Relaxed point defects in Ho2O3 (C2/m)

Each is one defect in a periodic cell, named by the atoms that it adds and removes. Nearby atoms may have rearranged, and its site needn't be the most stable one. Unless it was free, the lattice is the bulk crystal's, which may come from another functional.

One O vacancy (Ho30O44, charge +2), loosely relaxed in r2SCAN:
74
Lattice="-5.4071 1.7288 -8.417 1.5141 -6.9153 -8.4032 -6.9211 -8.6441 -0.0138" pbc="T T T"
Ho -4.562 -5.183 -15.347
O -9.358 -13.821 -14.396
O -9.36 -10.522 -14.41
O -4.802 -3.475 -13.982
O -4.828 -6.841 -13.937
O -7.382 -8.607 -13.659
Ho -9.792 -12.111 -12.705
Ho -9.655 -8.682 -12.73
Ho -2.906 -6.901 -12.664
Ho -6.503 -10.353 -12.532
Ho -6.529 -6.916 -12.513
O -8.858 -10.441 -11.624
O -1.908 -5.192 -11.615
O -8.933 -6.979 -11.512
O -4.559 -10.349 -11.314
O -4.505 -3.472 -11.263
O -4.558 -6.838 -11.25
O -6.827 -5.109 -10.862
O -6.699 -12.126 -10.814
O -6.721 -8.645 -10.832
Ho -4.521 -12.178 -10.201
Ho -4.649 -8.648 -9.995
Ho -4.7 -1.716 -9.955
Ho -4.787 -5.165 -9.877
Ho -7.838 -10.408 -9.618
Ho -0.975 -8.623 -9.571
Ho -7.826 -6.931 -9.572
Ho -7.914 -3.41 -9.596
Ho -0.92 -5.193 -9.494
O -9.873 -6.898 -8.684
O -2.951 -1.742 -8.659
O -5.46 -13.892 -8.561
O -3.018 -12.113 -8.613
O -2.989 -8.631 -8.591
O -2.986 -5.166 -8.63
O -5.394 0.027 -8.454
O -5.403 -10.33 -8.348
O -7.861 -8.676 -8.267
O -5.491 -6.875 -8.307
O -7.842 -5.146 -8.266
O -5.421 -3.442 -8.32
O -7.884 -1.716 -8.155
O -7.859 -12.104 -8.128
O -0.974 -6.917 -8.119
Ho -2.978 -10.378 -7.262
Ho -9.81 -8.627 -7.273
Ho -3.066 -6.903 -7.229
Ho -9.77 -5.213 -7.246
Ho -2.963 -3.429 -7.245
Ho -5.982 -12.172 -6.999
Ho -6.231 -8.823 -6.87
Ho -6.107 -1.627 -6.879
Ho -6.256 -5.016 -6.81
O -3.994 -1.576 -5.991
O -4.255 -8.525 -5.922
O -4.26 -5.3 -5.912
O -6.253 -10.573 -5.553
O -8.25 -8.585 -5.494
O -8.216 -5.294 -5.49
O -6.267 -3.274 -5.515
O -1.973 -6.887 -5.2
O -2.042 -3.485 -5.174
Ho -4.304 -3.424 -4.289
Ho -4.06 -6.931 -4.214
Ho -1.037 -1.758 -4.151
Ho -1.047 -5.176 -4.135
Ho -8.221 -6.94 -4.023
O -6.093 -7.003 -3.247
O -3.713 -1.682 -3.062
O -3.846 -5.155 -2.954
O -5.996 -10.43 -2.92
O -1.377 -3.463 -2.404
O -1.356 -0.073 -2.425
Ho -6.148 -8.657 -1.675

One O vacancy (Ho30O44, charge -2), loosely relaxed in r2SCAN:
74
Lattice="-5.4071 1.7288 -8.417 1.5141 -6.9153 -8.4032 -6.9211 -8.6441 -0.0138" pbc="T T T"
Ho -4.652 -5.186 -15.247
O -9.483 -13.854 -14.461
O -9.466 -10.378 -14.476
O -4.82 -3.44 -13.958
O -4.835 -6.921 -13.942
O -7.361 -12.084 -13.692
O -7.394 -8.652 -13.64
Ho -9.666 -12.124 -12.754
Ho -9.669 -8.645 -12.733
Ho -2.766 -6.924 -12.693
Ho -6.406 -10.428 -12.537
Ho -6.566 -6.943 -12.519
O -8.877 -6.937 -11.584
O -1.945 -5.186 -11.6
O -9.041 -10.403 -11.516
O -4.448 -10.186 -11.291
O -4.493 -6.89 -11.275
O -4.495 -3.527 -11.334
O -6.704 -12.082 -10.769
O -6.778 -8.645 -10.788
O -6.782 -5.18 -10.785
Ho -4.547 -12.104 -10.226
Ho -4.576 -1.77 -10.068
Ho -4.73 -8.611 -9.899
Ho -4.737 -5.184 -9.903
Ho -7.827 -10.378 -9.601
Ho -0.938 -8.643 -9.58
Ho -7.844 -6.901 -9.562
Ho -0.892 -5.194 -9.592
Ho -7.836 -3.445 -9.565
O -2.968 -12.102 -8.696
O -2.946 -8.631 -8.666
O -9.847 -6.921 -8.676
O -2.931 -5.184 -8.702
O -2.927 -1.708 -8.661
O -5.347 -3.365 -8.478
O -5.419 -13.873 -8.42
O -5.391 -10.36 -8.435
O -5.425 -6.904 -8.387
O -5.415 0.022 -8.421
O -7.878 -12.105 -8.172
O -7.854 -8.664 -8.185
O -7.891 -1.719 -8.166
O -0.968 -6.916 -8.147
O -7.851 -5.151 -8.147
Ho -2.992 -10.377 -7.267
Ho -3.01 -6.905 -7.257
Ho -9.885 -5.184 -7.287
Ho -2.985 -3.457 -7.273
Ho -9.85 -8.634 -7.243
Ho -6.076 -1.682 -6.96
Ho -6.091 -12.114 -6.941
Ho -6.209 -8.686 -6.802
Ho -6.235 -5.221 -6.639
O -4.11 -8.637 -6.054
O -4.089 -5.19 -6.104
O -4.029 -1.69 -6.058
O -6.34 -3.275 -5.598
O -6.337 -10.436 -5.543
O -8.752 -8.651 -5.279
O -1.922 -6.91 -5.247
O -1.956 -3.488 -5.239
Ho -4.359 -3.498 -4.36
Ho -4.308 -6.872 -4.307
Ho -7.947 -6.86 -4.132
Ho -1.128 -5.191 -4.107
Ho -1.151 -1.744 -4.102
O -3.453 -1.733 -3.2
O -3.547 -5.166 -3.103
O -6.013 -10.374 -2.919
O -5.972 -7.104 -2.884
O -1.304 -3.475 -2.376
O -1.361 -0.036 -2.343
Ho -6.209 -8.706 -1.535

One O vacancy (Ho30O44, charge -1, atomic moments summing to 0.7 μB), relaxed in r2SCAN:
74
Lattice="-5.4071 1.7288 -8.417 1.5141 -6.9153 -8.4032 -6.9211 -8.6441 -0.0138" pbc="T T T"
Ho -4.605 -5.194 -15.301
O -9.465 -13.822 -14.476
O -9.459 -10.381 -14.481
O -4.817 -3.475 -13.966
O -4.819 -6.906 -13.949
O -7.326 -8.63 -13.667
O -7.348 -12.092 -13.638
Ho -9.666 -12.099 -12.748
Ho -9.726 -8.623 -12.748
Ho -2.752 -6.917 -12.731
Ho -6.55 -10.37 -12.519
Ho -6.538 -6.913 -12.516
O -8.914 -10.365 -11.591
O -8.905 -6.926 -11.561
O -2.034 -5.193 -11.559
O -4.483 -10.336 -11.305
O -4.495 -6.93 -11.309
O -4.488 -3.452 -11.323
O -6.754 -12.084 -10.79
O -6.759 -8.643 -10.79
O -6.739 -5.184 -10.797
Ho -4.671 -12.061 -9.984
Ho -4.647 -5.186 -10.012
Ho -4.665 -1.742 -9.978
Ho -4.699 -8.635 -9.944
Ho -7.845 -10.37 -9.58
Ho -0.91 -8.637 -9.575
Ho -0.911 -5.186 -9.593
Ho -7.836 -3.446 -9.592
Ho -7.812 -6.917 -9.549
O -2.935 -12.099 -8.677
O -2.936 -8.637 -8.682
O -9.855 -6.911 -8.704
O -2.941 -5.184 -8.674
O -2.936 -1.731 -8.664
O -5.394 -13.846 -8.456
O -5.387 -10.383 -8.428
O -5.418 -6.889 -8.423
O -5.392 -3.446 -8.432
O -5.398 -0.002 -8.422
O -7.873 -12.111 -8.18
O -7.855 -8.663 -8.154
O -0.955 -6.909 -8.159
O -7.863 -5.16 -8.176
O -7.875 -1.721 -8.172
Ho -2.986 -10.368 -7.268
Ho -9.889 -8.634 -7.284
Ho -2.987 -6.914 -7.263
Ho -9.873 -5.192 -7.278
Ho -2.968 -3.457 -7.259
Ho -6.122 -12.13 -6.897
Ho -6.147 -5.171 -6.867
Ho -6.149 -1.724 -6.855
Ho -6.206 -8.637 -6.721
O -4.084 -8.634 -6.078
O -4.082 -5.192 -6.051
O -4.078 -1.734 -6.051
O -6.34 -10.487 -5.556
O -6.348 -3.455 -5.546
O -8.876 -8.646 -5.271
O -1.93 -6.917 -5.24
O -1.933 -3.452 -5.244
Ho -4.249 -6.931 -4.304
Ho -4.269 -3.45 -4.319
Ho -7.986 -6.936 -4.149
Ho -1.129 -5.171 -4.119
Ho -1.083 -1.689 -4.102
O -3.474 -5.164 -3.177
O -3.482 -1.718 -3.178
O -5.982 -10.427 -2.881
O -5.972 -6.802 -2.921
O -1.335 -3.453 -2.374
O -1.316 0.006 -2.368
Ho -6.126 -8.611 -1.686
